Relaxed structures from a DFT study of a Si dangling bond (backed by two Ge and one O) near the interface of HfO2/SiO2 on Si0.75Ge0.25(001) strained to Si

They can include metastable forms and reference structures, such as a clean host or a free molecule. Learned potentials proposed many of the starting structures, and made any amorphous part.

A reaction's end (Ge22H5Hf33O130Si100, charge -1), relaxed in HSE06:
290
Lattice="10.8885 0 0 0 10.8885 0 1.0626 -0.3853 38.1647" pbc="T T T"
Si 1.605 1.505 0.034
Si 4.015 3.683 0.212
O 8.383 8.032 0.174
Si 2.026 7.026 0.34
Si 9.503 9.209 0.267
Si 7.241 6.912 0.446
Si 7.506 1.753 0.509
Si 9.182 3.466 0.513
Si 4.075 9.386 0.454
Ge 0.15 2.5 1.647
Si 3.051 5.361 1.614
Si 0.291 8.094 1.568
Ge 2.855 0.071 1.733
Si 5.676 2.677 1.654
Ge 5.613 8.082 1.68
Si 8.495 10.859 1.656
Ge 8.343 5.291 1.758
Ge 1.562 4.016 2.948
Si 9.857 6.696 2.981
Ge 7.05 9.505 3.016
Si 4.389 1.266 3.063
Si 4.349 6.655 3.104
Si 1.598 9.432 3.057
Si 9.806 1.185 3.168
Si 6.944 3.996 3.153
Ge 2.98 2.647 4.391
Si 8.394 2.613 4.425
Si 0.249 5.362 4.41
Si 2.953 8.056 4.401
Ge 8.456 8.061 4.375
Si 5.679 5.367 4.535
Si 0.286 10.743 4.5
Si 5.697 10.827 4.458
Si 1.618 1.279 5.82
Si 7.056 1.271 5.797
Si 4.291 4.015 5.819
Si 9.769 3.999 5.784
Si 1.607 6.709 5.761
Si 7.071 6.739 5.835
Si 4.323 9.435 5.79
Si 9.781 9.425 5.807
Si 2.999 -0.055 7.171
Si 0.245 2.645 7.174
Ge 5.656 2.619 7.156
Ge 2.946 5.384 7.2
Si 8.445 5.38 7.174
Ge 0.226 8.03 7.169
Si 5.697 8.102 7.188
Ge 8.417 10.799 7.183
Ge 7.034 4.033 8.549
Ge 1.604 9.468 8.543
Si 4.326 1.277 8.593
Si 9.789 1.287 8.556
Si 1.575 4.011 8.572
Si 4.355 6.735 8.568
Si 9.757 6.706 8.607
Si 7.044 9.449 8.583
Si 5.725 -0.054 9.945
Si 11.084 -0.09 9.924
Si 2.985 2.702 9.913
Ge 8.394 2.618 9.961
Si 5.67 5.382 9.956
Si 11.13 5.364 9.962
Ge 3 8.097 9.969
Si 8.4 8.098 9.953
Si 1.593 1.307 11.144
Si 9.734 4.036 11.294
Si 1.595 6.729 11.335
Si 7.019 6.749 11.292
Si 4.406 9.489 11.3
Si 7.032 1.266 11.407
Si 4.343 4.032 11.364
Si 9.732 9.464 11.36
Ge 2.999 0.033 12.529
Ge 11.088 2.576 12.546
Ge 8.367 5.403 12.698
Si 3.015 5.463 12.706
Ge 5.716 8.116 12.749
Si 11.131 8.105 12.689
Si 8.372 -0.1 12.801
Si 5.693 2.657 12.771
Ge 1.593 4.003 13.877
Si 1.674 9.524 13.888
Si 9.793 1.249 14.073
Si 4.322 1.266 14.095
Si 9.772 6.782 14.082
Si 7.01 4.04 14.162
Si 4.266 6.85 14.19
Ge 7.063 9.45 14.344
Si 2.667 2.442 15.234
Si 10.944 5.141 15.224
Si 0.576 0.117 15.298
Si 8.733 2.908 15.318
Si 5.873 5.704 15.445
Si 3.289 8.71 15.363
Si 5.09 10.346 15.403
Si 8.28 7.771 15.624
O 1.599 1.313 15.738
O 9.843 4.034 15.79
O 7.101 6.681 15.899
H 0.817 5.74 16.339
O 3.069 3.254 16.582
O 8.192 2.158 16.669
O 11.223 10.2 16.713
H 5.337 -0.128 16.814
O 2.518 8.617 16.848
O 5.132 5.366 16.862
O 8.928 8.039 17.118
Si 1.311 9.328 17.687
Si 2.606 3.349 18.122
O 6.503 3.538 18.055
Si 7.881 2.699 18.156
O 10.058 5.888 18.168
O 1.09 3.957 18.254
Si 5.33 4.626 18.27
Si 9.816 7.477 18.358
O 11.252 8.216 18.382
O 9.245 3.45 18.65
O 2.68 1.876 18.755
O 3.847 4.18 18.785
Si 10.521 4.469 18.812
O 1.973 10.238 18.854
O 7.466 1.493 19.123
O 5.945 5.56 19.443
Si 2.059 0.734 19.69
O 9.039 7.741 19.786
O 11.442 1.245 20.048
O 6.653 10.083 20.143
Si 7.523 0.551 20.416
O 10.722 4.715 20.385
O 9.114 0.26 20.623
O 2.912 0.579 21.046
Si 6.371 5.201 20.964
Si 10.381 1.036 21.22
O 7.811 4.55 21.254
Si 9.2 7.998 21.379
Hf 5.982 8.812 21.47
O 5.262 4.185 21.602
O 6.362 6.677 21.653
O 7.057 1.224 21.798
O 3.232 5.787 21.834
O 10.351 8.965 21.775
Hf 9.703 4.476 21.989
O 4.13 8.255 22.012
O 10.025 2.425 22.054
O 9.316 6.589 22.23
O 7.849 8.566 22.189
O 2.839 3.173 22.335
O 1.54 7.727 22.322
Si 3.87 4.397 22.359
O 11.034 0.298 22.506
Si 3.004 7.22 22.53
O 5.4 10.284 22.744
Hf 3.124 1.063 22.949
O 11.262 4.829 23.31
Hf 0.686 9.263 23.297
Hf 7.57 6.664 23.478
O 2.584 9.981 23.454
Hf 6.566 0.878 23.69
O 4.882 1.971 23.731
O 1.57 1.85 23.885
O 3.824 4.632 24.012
O 6.454 5.046 23.98
Hf 10.423 1.572 24.118
O 8.84 4.897 24.107
O 8.392 2.016 24.159
O 3.344 7.249 24.201
O 5.867 7.649 24.18
Hf 1.826 3.861 24.341
Hf 4.431 9.231 24.297
O 11.447 7.867 24.829
O 10.621 -0.246 24.899
Hf 10.41 6.071 24.886
O 8.712 7.48 24.931
Hf 5.026 5.959 25.143
O 6.202 10.194 25.063
O 3.696 0.373 25.221
Hf 7.481 3.644 25.17
O 10.99 3.096 25.418
O 1.362 5.523 25.611
O 6.561 1.718 25.686
Hf 4.523 2.231 25.864
O 2.7 3.043 26.054
O 5.569 4.05 26.082
Hf 2.141 7.355 26.177
O 3.693 8.815 26.191
O 6.675 6.324 26.475
O 3.741 6.067 26.663
O 8.586 9.813 26.68
O 9.774 6.05 26.756
Hf 6.806 -0.193 26.926
Hf 8.287 7.63 26.937
O 1.439 0.811 27.007
O 1.272 9.165 27.036
Hf 10.508 10.465 26.958
O 7.971 3.81 27.058
Hf 3 10.513 27.076
O 9.909 1.495 27.206
Hf 0.924 2.751 27.33
O 4.679 0.943 27.5
O 6.479 8.878 27.727
Hf 6.499 4.976 28.049
O 1.934 6.949 28.227
O 9.967 7.995 28.166
O 7.246 1.197 28.343
O 10.375 3.968 28.336
Hf 8.86 2.558 28.538
O 2.228 3.837 28.476
O 4.894 3.743 28.614
Hf 3.371 5.513 28.655
O 8.012 6.238 28.679
Hf 9.946 5.912 28.904
O 5.203 6.454 29.001
O 2.76 9.781 29.042
O 10.608 10.378 29.03
Hf 0.822 8.563 29.144
Hf 5.58 1.945 29.361
O 0.908 1.92 29.49
O 7.284 3.53 29.554
Hf 5.735 8.394 29.557
O 5.391 10.554 29.816
O 3.711 1.576 30.039
O 11.053 6.995 30.264
O 9.266 1.948 30.42
Hf 2.33 3.025 30.363
O 2.883 5.154 30.533
O 7.35 8.248 30.524
Hf 10.878 0.544 30.737
Hf 3.598 10.442 30.698
O 9.515 4.754 30.829
O 0.878 9.415 31.048
O 4.386 8.556 31.064
O 5.822 2.587 31.38
Hf 7.901 3.314 31.562
O 1.923 0.916 31.741
O 1.008 3.754 31.783
Si 10.535 4.584 32.06
Si 7.684 8.454 32.09
O 3.467 3.439 32.233
O 7.048 5.006 32.233
O 9.145 7.898 32.347
Hf 11.134 7.937 32.325
O 9.854 0.141 32.409
O 2.362 7.276 32.422
O 7.441 10.003 32.442
Hf 2.476 5.248 32.618
O 7.777 1.741 32.739
Si 4.807 2.663 32.661
O 11.203 5.871 32.753
O 6.475 7.656 32.91
O 3.162 9.908 32.87
O 4.239 1.163 32.971
Si 8.384 0.293 33.057
Si 2.715 0.554 33.148
O 9.639 3.688 33.115
O 4.693 6.022 33.086
Hf 4.014 8.02 33.143
Si 6.339 6.007 33.249
O 5.461 3.362 33.975
O 11.139 8.755 34.122
O 1.89 0.917 34.443
O 2.439 5.267 34.565
O 8.254 0.102 34.672
O 7.111 5.925 34.678
Si 9.908 3.518 34.782
O 11.47 3.078 34.955
O 3.379 7.672 34.984
O 8.778 2.534 35.339
O 3.485 2.641 35.345
O 9.551 4.975 35.342
O 9.209 7.516 35.427
Si 1.901 2.199 35.477
Si 5.108 2.822 35.505
O 6.188 1.584 35.596
Si 8.425 6.114 35.63
Si 2.42 6.496 35.614
Si 10.718 8.156 35.558
Si 7.798 1.274 35.689
O 11.784 6.981 35.857
O 5.445 3.746 36.801
O 10.809 9.183 36.833
O 1.655 1.842 36.989
O 2.838 5.916 37.064
O 7.861 5.972 37.135
O 8.121 0.817 37.186
H 10.578 3.559 37.32
H 2.769 -0.139 37.395
H 5.8 9.575 37.413
O 4.006 2.106 38.091
O 4.055 7.882 38.089

A reaction's end (Ge22H5Hf33O130Si100, charge -1), relaxed in HSE06:
290
Lattice="10.8885 0 0 0 10.8885 0 1.0626 -0.3853 38.1647" pbc="T T T"
O 2.832 2.756 0.101
O 8.32 8.103 0.164
Si 9.473 9.244 0.242
Si 4.037 3.844 0.254
Si 2.021 7.079 0.3
Si 1.622 1.687 0.355
Si 7.494 1.788 0.529
Si 9.129 3.547 0.53
Si 7.168 6.992 0.453
Si 0.258 8.128 1.525
Ge 2.918 10.842 1.457
Si 5.662 2.752 1.64
Si 3.075 5.511 1.649
Ge 5.496 8.233 1.569
Si 8.499 0.026 1.663
Ge 0.075 2.719 1.769
Ge 8.289 5.381 1.755
Si 4.264 1.331 2.922
Ge 1.554 4.201 2.989
Si 9.809 6.777 2.97
Si 1.55 9.534 2.952
Ge 6.983 9.57 2.955
Si 4.36 6.808 3.106
Si 9.764 1.272 3.186
Si 6.907 4.074 3.152
Ge 2.93 2.719 4.343
Ge 8.393 8.149 4.341
Si 5.603 0.024 4.362
Si 8.342 2.695 4.431
Si 0.2 5.491 4.435
Si 2.913 8.186 4.355
Si 5.64 5.46 4.521
Si 0.267 10.82 4.464
Si 6.965 1.346 5.745
Si 1.568 6.844 5.744
Si 1.584 1.357 5.796
Si 4.251 4.087 5.781
Si 9.731 4.081 5.778
Si 7.039 6.817 5.822
Si 4.28 9.533 5.761
Si 9.739 9.506 5.765
Ge 8.35 -0.012 7.127
Ge 5.605 2.698 7.138
Si 2.963 0.031 7.156
Si 0.206 2.718 7.154
Ge 2.9 5.469 7.153
Si 8.407 5.46 7.166
Ge 11.064 8.132 7.16
Si 5.652 8.183 7.159
Si 9.73 1.357 8.517
Si 1.537 4.093 8.541
Ge 6.992 4.105 8.531
Si 4.312 6.807 8.536
Ge 1.564 9.556 8.531
Si 4.287 1.355 8.583
Si 9.72 6.785 8.595
Si 7.003 9.523 8.556
Si 5.685 0.013 9.928
Si 11.029 -0.011 9.899
Ge 8.352 2.686 9.941
Si 2.941 2.781 9.892
Si 11.092 5.434 9.944
Si 5.624 5.455 9.933
Ge 2.957 8.164 9.946
Si 8.355 8.171 9.934
Si 1.544 1.383 11.12
Si 4.302 4.102 11.347
Si 9.696 4.101 11.276
Si 1.556 6.795 11.32
Si 6.976 6.817 11.274
Si 4.368 9.549 11.283
Si 9.69 9.531 11.342
Si 6.994 1.329 11.39
Ge 2.95 0.096 12.498
Ge 11.049 2.644 12.537
Si 2.974 5.525 12.695
Ge 8.325 5.464 12.68
Ge 5.677 8.175 12.741
Si 11.088 8.167 12.671
Si 8.331 -0.038 12.788
Si 5.651 2.719 12.751
Ge 1.558 4.061 13.874
Si 1.637 9.581 13.866
Si 4.278 1.32 14.067
Si 9.758 1.304 14.059
Si 6.975 4.091 14.146
Si 9.732 6.838 14.067
Si 4.233 6.897 14.183
Ge 7.029 9.506 14.338
Si 2.631 2.489 15.222
Si 10.901 5.195 15.214
Si 0.54 0.165 15.286
Si 8.696 2.956 15.307
Si 3.253 8.759 15.339
Si 5.84 5.745 15.442
Si 5.048 10.403 15.381
Si 8.246 7.819 15.621
O 1.56 1.363 15.727
O 9.798 4.088 15.78
O 7.06 6.736 15.888
H 0.766 5.798 16.333
O 3.048 3.28 16.579
O 8.158 2.194 16.655
O 11.189 10.241 16.7
H 5.282 -0.061 16.792
O 2.477 8.651 16.819
O 5.129 5.383 16.867
O 8.895 8.057 17.122
Si 1.276 9.361 17.667
Si 2.583 3.371 18.119
O 6.467 3.527 18.076
Si 7.859 2.706 18.155
O 1.065 3.975 18.243
O 10.041 5.909 18.18
Si 5.311 4.636 18.275
Si 9.79 7.497 18.358
O 11.22 8.249 18.369
O 9.22 3.467 18.64
O 2.661 1.901 18.758
O 3.821 4.206 18.783
Si 10.498 4.482 18.811
O 1.955 10.26 18.833
O 7.474 1.485 19.119
O 5.935 5.559 19.453
Si 2.049 0.746 19.684
O 9.021 7.748 19.794
O 11.433 1.247 20.057
O 6.652 10.071 20.143
Si 7.52 0.542 20.415
O 10.706 4.705 20.386
O 9.109 0.244 20.631
O 2.909 0.57 21.035
Si 6.369 5.181 20.968
Si 10.377 1.019 21.229
O 7.808 4.526 21.255
Si 9.189 7.98 21.391
Hf 5.985 8.79 21.465
O 5.261 4.162 21.604
O 6.364 6.653 21.668
O 7.049 1.209 21.799
O 3.231 5.76 21.84
O 10.346 8.937 21.793
Hf 9.699 4.454 21.996
O 4.14 8.225 22.039
O 10.022 2.404 22.069
O 9.303 6.565 22.233
O 7.841 8.55 22.205
O 2.84 3.146 22.341
O 1.546 7.705 22.323
Si 3.871 4.37 22.364
O 11.033 0.272 22.509
Si 3.006 7.19 22.541
O 5.405 10.252 22.747
Hf 3.122 1.033 22.944
O 11.263 4.799 23.32
Hf 0.688 9.233 23.306
Hf 7.566 6.631 23.494
O 2.586 9.955 23.453
Hf 6.567 0.845 23.693
O 4.878 1.931 23.741
O 1.573 1.817 23.889
O 3.826 4.602 24.017
O 6.458 5.007 23.992
Hf 10.425 1.539 24.127
O 8.841 4.862 24.115
O 8.394 1.979 24.17
O 3.341 7.214 24.212
O 5.869 7.606 24.212
Hf 1.831 3.827 24.349
Hf 4.433 9.195 24.302
O 11.45 7.825 24.834
Hf 10.411 6.029 24.902
O 10.629 10.607 24.906
O 8.715 7.435 24.951
O 6.21 10.153 25.064
O 3.702 0.325 25.237
Hf 7.484 3.604 25.186
Hf 5.031 5.915 25.16
O 10.994 3.059 25.43
O 1.365 5.481 25.624
O 6.563 1.675 25.692
Hf 4.526 2.18 25.879
O 2.704 3.001 26.059
O 5.57 4.003 26.094
Hf 2.146 7.311 26.185
O 3.699 8.77 26.198
O 6.687 6.263 26.496
O 3.743 6.022 26.675
O 8.598 9.762 26.692
O 9.777 5.994 26.776
Hf 6.813 -0.251 26.93
O 1.449 0.765 27.022
Hf 8.291 7.575 26.957
O 1.273 9.115 27.045
Hf 10.517 10.421 26.965
O 7.974 3.751 27.077
Hf 3.009 10.462 27.09
O 9.919 1.45 27.212
Hf 0.929 2.703 27.339
O 4.687 0.886 27.513
O 6.494 8.819 27.736
Hf 6.503 4.914 28.07
O 1.939 6.899 28.236
O 9.964 7.929 28.191
O 7.253 1.138 28.349
O 10.377 3.911 28.366
O 2.236 3.779 28.485
Hf 8.865 2.494 28.554
O 4.904 3.676 28.633
Hf 3.372 5.461 28.666
O 8.015 6.173 28.712
Hf 9.947 5.851 28.926
O 5.21 6.393 29.014
O 10.614 10.322 29.036
O 2.765 9.716 29.05
Hf 0.822 8.503 29.154
Hf 5.59 1.878 29.379
O 0.91 1.865 29.512
O 7.294 3.466 29.578
Hf 5.757 8.331 29.572
O 5.403 10.488 29.821
O 3.721 1.508 30.053
O 11.062 6.925 30.275
O 9.264 1.868 30.434
Hf 2.343 2.965 30.374
O 2.886 5.095 30.54
O 7.368 8.202 30.548
Hf 3.608 10.368 30.703
Hf 10.885 0.479 30.754
O 9.537 4.648 30.918
O 4.41 8.488 31.073
O 0.88 9.35 31.054
O 5.845 2.494 31.408
Hf 7.922 3.24 31.581
O 1.931 0.847 31.751
O 1.053 3.68 31.827
Si 10.575 4.49 32.138
Si 7.708 8.395 32.116
O 3.502 3.38 32.223
O 7.059 4.918 32.257
Hf 11.157 7.86 32.333
O 9.873 0.091 32.439
O 2.394 7.208 32.426
O 9.169 7.833 32.358
O 7.466 9.941 32.484
Hf 2.515 5.182 32.637
Si 4.819 2.587 32.681
O 7.805 1.691 32.783
O 11.237 5.805 32.779
O 6.503 7.581 32.93
O 3.172 9.832 32.854
O 4.235 1.098 33.003
Si 8.405 0.237 33.098
O 4.721 5.952 33.112
Si 2.72 0.473 33.151
O 9.758 3.58 33.236
Hf 4.039 7.953 33.165
Si 6.369 5.934 33.274
O 5.417 3.288 34.017
O 11.169 8.7 34.117
O 1.884 0.804 34.447
O 2.425 5.17 34.585
O 8.262 0.054 34.712
O 7.169 5.829 34.683
Si 9.97 3.421 34.909
O 3.383 7.566 34.981
O 11.497 2.88 35.243
O 8.78 2.48 35.41
O 9.608 4.895 35.436
O 9.241 7.445 35.411
O 3.477 2.513 35.481
Si 1.943 1.947 35.615
Si 5.102 2.765 35.555
Si 2.415 6.408 35.628
Si 10.735 8.11 35.554
H 3.704 10.256 35.55
Si 7.8 1.217 35.737
O 6.195 1.549 35.661
Si 8.466 6.045 35.657
H 4.396 10.25 35.842
O 11.796 6.937 35.873
O 5.433 3.752 36.803
O 10.808 9.17 36.802
O 1.862 1.243 37.059
O 2.816 5.841 37.089
O 7.862 5.965 37.149
O 8.132 0.774 37.234
H 10.654 3.584 37.358
O 3.999 7.917 37.956
Si 5.248 9.055 38.059
